Relaxed surfaces of DyPt3Si2 (C2/m)

Miller indices refer to the conventional cell with roughly a = 16.3 Å, b = 4.0 Å, c = 9.9 Å, beta = 107.5°. A slab's termination, or an adsorbate's site, needn't be the most stable one. Unless it was free, the lattice is the bulk crystal's, which may come from another functional.

A (11-3) slab (15 Dy, 45 Pt and 30 Si atoms), relaxed in r2SCAN:
90
Lattice="8.3045 0 0 2.5992 14.3341 0 0 0 26.9165" pbc="T T F"
Si 2.187 10.009 7.626
Si 5.807 5.388 8.003
Si 1.7 4.178 8.249
Pt 2.22 1.843 8.309
Pt 8.58 11.394 8.322
Pt 2.946 12.185 8.342
Pt 8.907 14.307 8.346
Dy 3.124 6.981 8.381
Dy 7.328 2.825 8.512
Pt 8.151 5.748 8.505
Pt 8.847 8.575 8.456
Pt 4.354 9.812 8.487
Pt 6.107 7.601 8.615
Si 0.588 0.199 8.677
Dy 5.851 12.914 8.747
Si 4.547 1.54 8.835
Pt 4.036 4.083 8.843
Si 6.787 10.021 8.875
Si 9.594 12.856 10.077
Si 9.148 7.169 10.396
Si 4.788 8.389 10.442
Pt 1.409 4.729 10.655
Dy 2.197 9.988 10.685
Pt 4.954 0.058 10.79
Pt 7.74 0.876 10.786
Pt 5.548 2.896 10.845
Pt 3.596 12.926 10.94
Dy 6.527 5.801 11.028
Pt 7.337 8.744 11.001
Dy 2.323 1.564 11.116
Pt 5.254 10.636 11.083
Pt 7.905 11.568 11.098
Si 3.665 4.468 11.405
Pt 3.037 7.115 11.387
Si 8.118 3.167 11.493
Si 5.905 13.04 11.713
Si 6.04 1.42 12.689
Si 8.27 10.022 12.942
Si 3.819 11.282 12.878
Pt 8.781 7.479 13.054
Dy 9.579 12.906 13.164
Pt 3.994 2.942 13.304
Pt 6.716 3.828 13.32
Pt 4.587 5.796 13.3
Pt 8.336 1.517 13.458
Dy 5.483 8.684 13.458
Pt 4.374 0.092 13.612
Pt 6.379 11.572 13.617
Pt 4.251 13.54 13.597
Dy 1.388 4.462 13.753
Pt 2.186 9.889 13.862
Si 7.148 6.086 14.038
Si 2.696 7.346 13.974
Si 2.327 1.614 14.228
Si 5.062 4.328 15.203
Si 2.848 14.201 15.424
Pt 7.93 10.253 15.53
Si 7.302 12.9 15.512
Dy 6.045 1.47 15.8
Pt 3.061 5.8 15.819
Pt 5.712 6.732 15.833
Pt 3.629 8.624 15.915
Dy 4.44 11.567 15.888
Pt 7.371 4.442 15.976
Pt 2.819 0.138 16.072
Pt 0.627 2.158 16.13
Pt 3.413 2.976 16.126
Dy 8.77 7.38 16.231
Pt 9.557 12.639 16.262
Si 6.179 8.979 16.474
Si 10.123 10.199 16.521
Si 1.373 4.512 16.84
Si 4.18 7.347 18.041
Si 3.821 1.494 18.081
Pt 6.93 13.285 18.073
Si 7.779 2.835 18.239
Dy 5.115 4.454 18.169
Pt 4.859 9.767 18.301
Dy 1.039 0.209 18.404
Pt 6.612 7.556 18.429
Pt 2.815 11.62 18.412
Pt 2.119 8.793 18.46
Dy 7.842 10.387 18.536
Pt 6.147 1.191 18.607
Pt 2.059 3.061 18.57
Pt 8.021 5.183 18.575
Pt 2.387 5.974 18.595
Si 9.266 13.19 18.668
Si 5.159 11.98 18.914
Si 8.78 7.359 19.29

A (001) slab (12 Dy, 36 Pt and 24 Si atoms), relaxed in r2SCAN:
72
Lattice="7.9042 0 0 -1.9761 8.0659 0 0 0 34.1682" pbc="T T F"
Dy 5.925 7.7 7.942
Pt -0.278 5.011 8.452
Pt 4.226 4.972 8.46
Si 3.977 2.615 8.878
Si -0.032 2.683 8.895
Pt 5.941 1.346 9.413
Pt 1.955 1.415 9.395
Si 0.066 6.909 9.715
Si 3.889 6.876 9.731
Dy 1.979 4.636 10.518
Dy 5.928 4.686 10.637
Pt 1.973 7.709 10.783
Pt 5.935 7.717 10.818
Pt -0.003 2.447 11.347
Pt 3.947 2.43 11.327
Si 1.978 0.9 11.841
Si 5.926 0.894 11.855
Pt 0.015 6.586 12.386
Pt 3.94 6.575 12.377
Si 0.015 4.205 12.88
Si 3.937 4.19 12.875
Pt 1.979 2.604 13.442
Pt 5.92 2.61 13.438
Pt 1.977 5.422 14.004
Pt 5.928 5.433 13.988
Dy 0.001 0.424 14.192
Dy 3.95 0.419 14.178
Si -0.002 6.352 14.985
Si 3.955 6.357 14.986
Pt -0.001 3.731 15.269
Pt 3.954 3.738 15.274
Si 5.926 2.253 15.845
Si 1.977 2.249 15.85
Pt 0 8.048 16.623
Pt 3.955 8.056 16.626
Dy 1.973 5.093 17.086
Dy 5.931 5.101 17.082
Pt 0 2.145 17.545
Pt 3.95 2.137 17.542
Si 1.978 7.94 18.323
Si 5.927 7.944 18.318
Pt 0.001 6.462 18.899
Pt 3.95 6.456 18.894
Si 0.002 3.841 19.183
Si 3.95 3.837 19.182
Dy 1.975 1.703 19.977
Dy 5.93 1.709 19.99
Pt 1.976 4.76 20.18
Pt 5.927 4.771 20.164
Pt 1.984 7.583 20.73
Pt 5.925 7.589 20.726
Si -0.015 5.989 21.288
Si 3.967 6.003 21.293
Pt -0.015 3.607 21.783
Pt 3.964 3.618 21.792
Si -0.002 1.227 22.327
Si 3.954 1.234 22.313
Pt 0.003 7.746 22.821
Pt 3.957 7.764 22.841
Pt 1.969 2.476 23.351
Pt 5.931 2.484 23.385
Dy 1.976 5.507 23.531
Dy 5.926 5.557 23.65
Si 4.015 3.318 24.437
Si -0.066 3.285 24.454
Pt 0.021 0.713 24.773
Pt 3.939 0.782 24.755
Si 0.032 7.51 25.273
Si 3.927 7.578 25.29
Pt 0.278 5.182 25.717
Pt 3.678 5.221 25.708
Dy 1.98 2.493 26.227

A (100) slab (6 Dy, 18 Pt and 12 Si atoms), relaxed in r2SCAN with the first 12 atoms held:
36
Lattice="3.9521 0 0 0 9.8713 0 0 0 29.4748" pbc="T T F"
Pt 0 3.033 12.905
Si 1.976 7.484 12.932
Dy 0 0 13.509
Pt 1.976 4.936 13.509
Si 1.976 2.387 14.086
Pt 0 6.838 14.112
Pt 1.976 8.553 15.362
Si 1.976 6.124 15.622
Dy 0 3.799 15.861
Pt 1.976 1.325 16.193
Si 0 9.539 16.598
Pt 0 7.135 16.973
Si 0 3.781 7.761
Pt 0 6.267 8.168
Dy 1.976 1.316 8.333
Si 1.976 7.545 8.595
Pt 0 8.979 8.702
Pt 1.976 4.484 8.912
Pt 0 2.932 10.094
Si 0 0.458 10.548
Pt 1.976 8.6 10.906
Dy 0 6.229 11.037
Si 1.976 3.889 11.269
Pt 1.976 1.453 11.615
Pt 1.976 5.245 17.785
Si 1.976 2.771 18.051
Pt 0 1.105 18.463
Dy 1.976 8.626 18.867
Pt 0 3.783 19.067
Si 0 6.208 19.157
Si 0 0.324 20.69
Pt 1.976 5.852 20.712
Pt 0 7.753 20.984
Dy 1.976 2.636 21.053
Si 0 4.772 21.457
Pt 1.976 9.578 21.626

A (10-1) slab (9 Dy, 27 Pt and 18 Si atoms), relaxed in r2SCAN:
54
Lattice="3.9521 0 0 0 16.1827 0 0 0 29.9244" pbc="T T F"
Si 0 7.029 7.97
Pt 0 4.664 8.073
Si 0 9.675 8.291
Pt 1.976 8.316 8.392
Pt 0 11.948 8.751
Si 0 2.947 9.677
Pt 1.976 13.637 9.717
Dy 1.976 5.578 9.883
Pt 0 8.097 10.314
Dy 1.976 10.625 10.498
Dy 0 15.981 10.465
Pt 1.976 2.081 10.801
Si 0 13.101 10.936
Pt 0 4.099 11.807
Si 0 6.433 12.049
Pt 1.976 8.126 12.3
Si 0 9.442 12.512
Pt 1.976 14.055 12.455
Si 1.976 0.193 12.743
Pt 0 11.753 12.855
Pt 0 1.506 12.965
Si 1.976 3.133 13.103
Pt 1.976 5.468 13.383
Pt 0 7.43 14.281
Si 1.976 12.667 14.368
Dy 0 15.127 14.64
Pt 1.976 1.531 14.962
Dy 1.976 9.622 14.962
Dy 0 4.117 15.284
Si 1.976 6.577 15.556
Pt 0 11.814 15.643
Pt 1.976 13.776 16.541
Si 1.976 16.111 16.821
Pt 0 1.555 16.959
Pt 0 7.492 17.07
Si 1.976 2.869 17.181
Si 0 9.802 17.412
Pt 1.976 5.189 17.469
Pt 1.976 11.118 17.624
Si 0 12.811 17.875
Pt 0 15.145 18.117
Si 0 6.143 18.989
Pt 1.976 0.98 19.124
Dy 1.976 8.619 19.426
Dy 0 3.263 19.459
Pt 0 11.147 19.61
Dy 1.976 13.666 20.042
Si 0 0.115 20.247
Pt 1.976 5.608 20.208
Pt 0 7.296 21.173
Pt 1.976 10.929 21.533
Si 0 9.569 21.633
Pt 0 14.58 21.852
Si 0 12.215 21.954
